Relaxed structures from a DFT study of these cases:
- B in place of one Ti atom 1.3 Å below the Al-terminated Al3Ti(110) surface
- B in place of one Ti atom 4.0 Å below the Al-terminated Al3Ti(110) surface

They can include metastable forms, forms that only their symmetry keeps from distorting, and reference structures, such as a clean host or a free molecule. Many lattices were held, and may come from another functional. Learned potentials proposed many of the starting structures, and made any amorphous part.

A slab (42 Al, 1 B and 11 Ti atoms), relaxed in rev-vdW-DF2 with the first 18 atoms held:
54
Lattice="9.1961 0 0 -4.0263 7.6053 0 0 0 24.3" pbc="T T F"
Al 4.598 0 5.5
Al 6.992 1.268 5.5
Al 0.191 2.535 5.5
Al 2.585 3.803 5.5
Al 4.979 5.07 5.5
Al -1.823 6.338 5.5
Ti 0 0 6.854
Al 2.394 1.268 6.854
Ti 4.789 2.535 6.854
Al -2.013 3.803 6.854
Ti 0.381 5.07 6.854
Al 2.776 6.338 6.854
Al 4.598 0 8.209
Al 6.992 1.268 8.209
Al 0.191 2.535 8.209
Al 2.585 3.803 8.209
Al 4.979 5.07 8.209
Al -1.823 6.338 8.209
Al 9.191 0.001 9.56
Ti 2.397 1.261 9.619
Al 4.8 2.526 9.572
Ti -2.005 3.809 9.633
Al 0.382 5.077 9.562
Ti 2.77 6.338 9.672
Al 7.01 1.281 10.938
Al 0.208 2.548 10.934
Al 2.601 3.798 10.879
Al 4.98 5.083 10.938
Al -1.819 6.337 10.928
Al 0.582 7.605 10.948
Ti 0.035 0.029 12.251
Al 2.425 1.229 12.284
Ti 4.812 2.537 12.3
Al -1.994 3.828 12.326
Ti 0.434 5.104 12.297
Al 2.862 6.404 12.41
Al 2.62 3.672 13.523
Al 0.184 2.532 13.622
Al 5.015 5.094 13.635
Al -1.856 6.39 13.642
Al 4.61 0.005 13.731
Al 7.003 1.337 13.657
B 1.745 5.576 14.08
Ti 2.369 1.334 14.981
Ti 7.105 3.835 15.031
Al 9.093 0.043 15.115
Al 4.725 2.642 15.202
Al 0.139 5.174 15.353
Al 2.532 4.158 16.117
Al 0.191 2.603 16.252
Al -1.921 6.509 16.326
Al 6.904 1.389 16.4
Al 4.979 5.129 16.378
Al 4.469 0.248 16.494

A slab (42 Al, 1 B and 11 Ti atoms), relaxed in rev-vdW-DF2 with the first 18 atoms held:
54
Lattice="9.1961 0 0 -4.0263 7.6053 0 0 0 24.3" pbc="T T F"
Al 4.598 0 5.5
Al 6.992 1.268 5.5
Al 0.191 2.535 5.5
Al 2.585 3.803 5.5
Al 4.979 5.07 5.5
Al -1.823 6.338 5.5
Ti 0 0 6.854
Al 2.394 1.268 6.854
Ti 4.789 2.535 6.854
Al -2.013 3.803 6.854
Ti 0.381 5.07 6.854
Al 2.776 6.338 6.854
Al 4.598 0 8.209
Al 6.992 1.268 8.209
Al 0.191 2.535 8.209
Al 2.585 3.803 8.209
Al 4.979 5.07 8.209
Al -1.823 6.338 8.209
Ti 2.383 1.262 9.635
Al 4.783 2.531 9.574
Ti -2.013 3.802 9.623
Al 0.384 5.072 9.558
Al 5.166 7.603 9.553
Ti 2.78 6.341 9.668
Al 6.979 1.273 10.928
Al 0.18 2.528 10.93
Al 2.571 3.799 10.938
Al 4.976 5.055 10.926
Al -1.835 6.333 10.93
Al 0.559 7.597 10.938
Ti 0.333 5.046 12.247
Al 2.368 1.254 12.335
Ti 4.774 2.528 12.303
Al 7.169 3.792 12.291
Ti 5.12 7.579 12.266
Al 2.666 6.284 12.382
Al 4.543 0 13.645
Al 0.175 2.558 13.631
Al 2.551 3.761 13.642
Al -1.813 6.315 13.63
Al 6.97 1.31 13.686
Al 5.004 5.028 13.677
B 3.901 6.93 13.992
Ti 2.42 1.283 15.049
Ti -2.005 3.809 14.979
Al 0.468 5.12 15.114
Al 4.784 2.542 15.169
Al 0.082 0.052 15.396
Al 0.169 2.603 16.284
Al -1.782 6.287 16.282
Al 4.609 0.059 16.389
Al 2.631 3.797 16.385
Al 5.051 4.95 16.446
Al 6.924 1.413 16.45

A slab (42 Al, 1 B and 11 Ti atoms), relaxed in rev-vdW-DF2 with the first 18 atoms held:
54
Lattice="9.1961 0 0 -4.0263 7.6053 0 0 0 24.3" pbc="T T F"
Al 4.598 0 5.5
Al 6.992 1.268 5.5
Al 0.191 2.535 5.5
Al 2.585 3.803 5.5
Al 4.979 5.07 5.5
Al -1.823 6.338 5.5
Ti 0 0 6.854
Al 2.394 1.268 6.854
Ti 4.789 2.535 6.854
Al -2.013 3.803 6.854
Ti 0.381 5.07 6.854
Al 2.776 6.338 6.854
Al 4.598 0 8.209
Al 6.992 1.268 8.209
Al 0.191 2.535 8.209
Al 2.585 3.803 8.209
Al 4.979 5.07 8.209
Al -1.823 6.338 8.209
Al 0.382 5.069 9.545
Al 9.186 0.001 9.57
Ti 2.383 1.263 9.628
Al 4.787 2.529 9.583
Ti -2.013 3.803 9.617
Ti 2.774 6.34 9.651
Al 0.182 2.523 10.927
Al 2.574 3.796 10.93
Al 4.973 5.062 10.923
Al -1.837 6.34 10.921
Al 0.555 7.6 10.926
Al 6.982 1.269 10.96
Ti 0.333 5.05 12.216
Al 2.371 1.255 12.324
Ti 4.781 2.528 12.336
Al 7.178 3.797 12.285
Ti 5.112 7.583 12.324
Al 2.659 6.298 12.359
Al 0.193 2.565 13.605
Al 2.575 3.748 13.634
Al -1.809 6.325 13.612
Al 0.511 7.601 13.616
Al 5.025 5.03 13.657
Al 6.987 1.339 13.791
B 3.827 6.907 14.032
Ti 2.474 1.279 15.049
Ti -1.976 3.857 14.972
Al 0.455 5.045 15.007
Al 4.872 2.525 15.249
Al 0.167 0.03 15.317
Al 2.75 6.314 15.799
Al 0.125 2.567 16.255
Al -1.727 6.275 16.272
Al 4.569 0.088 16.381
Al 2.616 3.675 16.354
Al 5.135 4.937 16.483

A slab (42 Al, 1 B and 11 Ti atoms), relaxed in rev-vdW-DF2 with the first 18 atoms held:
54
Lattice="9.1961 0 0 -4.0263 7.6053 0 0 0 24.3" pbc="T T F"
Al 4.598 0 5.5
Al 6.992 1.268 5.5
Al 0.191 2.535 5.5
Al 2.585 3.803 5.5
Al 4.979 5.07 5.5
Al -1.823 6.338 5.5
Ti 0 0 6.854
Al 2.394 1.268 6.854
Ti 4.789 2.535 6.854
Al -2.013 3.803 6.854
Ti 0.381 5.07 6.854
Al 2.776 6.338 6.854
Al 4.598 0 8.209
Al 6.992 1.268 8.209
Al 0.191 2.535 8.209
Al 2.585 3.803 8.209
Al 4.979 5.07 8.209
Al -1.823 6.338 8.209
Al 0.001 0 9.57
Ti 2.389 1.264 9.598
Ti 7.181 3.802 9.641
Al 0.375 5.067 9.567
Al 4.781 2.531 9.708
Ti 2.772 6.336 9.659
Al 7.014 1.274 10.914
Al 0.191 2.53 10.946
Al 2.561 3.799 10.901
Al 4.997 5.084 10.913
Al -1.826 6.34 10.945
Al 0.556 7.588 10.902
Al 2.417 1.279 12.258
Ti 0.383 5.07 12.28
Al 2.772 6.335 12.325
Ti 5.146 7.592 12.28
Al 7.076 3.745 12.355
B 3.913 2.07 13.628
Al -1.851 6.306 13.649
Al 6.932 1.289 13.678
Al 0.149 2.528 13.65
Al 2.524 3.837 13.681
Al 4.964 5.006 13.678
Al 0.566 7.533 13.682
Ti 2.767 6.332 15.006
Al 0.003 0 15.133
Ti 2.434 1.287 15.067
Ti -2.003 3.806 15.12
Al 0.362 5.058 15.21
Al 4.819 2.55 15.56
Al 7.017 1.217 16.318
Al 0.193 2.542 16.305
Al 4.953 5.117 16.319
Al -1.813 6.333 16.303
Al 2.548 3.859 16.371
Al 0.599 7.54 16.372

A slab (42 Al, 1 B and 11 Ti atoms), relaxed in rev-vdW-DF2 with the first 18 atoms held:
54
Lattice="9.1961 0 0 -4.0263 7.6053 0 0 0 24.3" pbc="T T F"
Al 4.598 0 5.5
Al 6.992 1.268 5.5
Al 0.191 2.535 5.5
Al 2.585 3.803 5.5
Al 4.979 5.07 5.5
Al -1.823 6.338 5.5
Ti 0 0 6.854
Al 2.394 1.268 6.854
Ti 4.789 2.535 6.854
Al -2.013 3.803 6.854
Ti 0.381 5.07 6.854
Al 2.776 6.338 6.854
Al 4.598 0 8.209
Al 6.992 1.268 8.209
Al 0.191 2.535 8.209
Al 2.585 3.803 8.209
Al 4.979 5.07 8.209
Al -1.823 6.338 8.209
Al 4.896 2.592 9.548
Ti -1.967 3.827 9.618
Al 0.378 5.068 9.561
Al 5.16 7.6 9.572
Ti 2.413 1.277 9.681
Ti 2.768 6.334 9.679
Al 7.006 1.274 10.918
Al 0.161 2.539 10.948
Al 4.992 5.078 10.918
Al -1.836 6.311 10.948
Al 2.555 3.83 10.956
Al 0.577 7.565 10.956
B 3.774 1.998 11.221
Al 7.027 3.72 12.322
Ti 0.358 5.058 12.285
Al 2.749 6.324 12.344
Ti 5.115 7.577 12.276
Al 2.31 1.224 12.508
Al 6.986 1.251 13.688
Al 0.139 2.525 13.662
Al 2.514 3.779 13.722
Al 4.962 5.075 13.688
Al -1.86 6.302 13.662
Al 0.511 7.561 13.721
Ti 2.735 6.317 15.016
Ti 7.147 3.784 15.067
Ti 2.329 1.234 15.197
Al 4.736 2.507 15.244
Al 0.346 5.052 15.184
Al 5.118 7.578 15.201
Al 6.942 1.257 16.326
Al 0.131 2.523 16.319
Al 4.942 5.035 16.325
Al -1.866 6.296 16.319
Al 2.546 3.785 16.359
Al 0.535 7.583 16.359
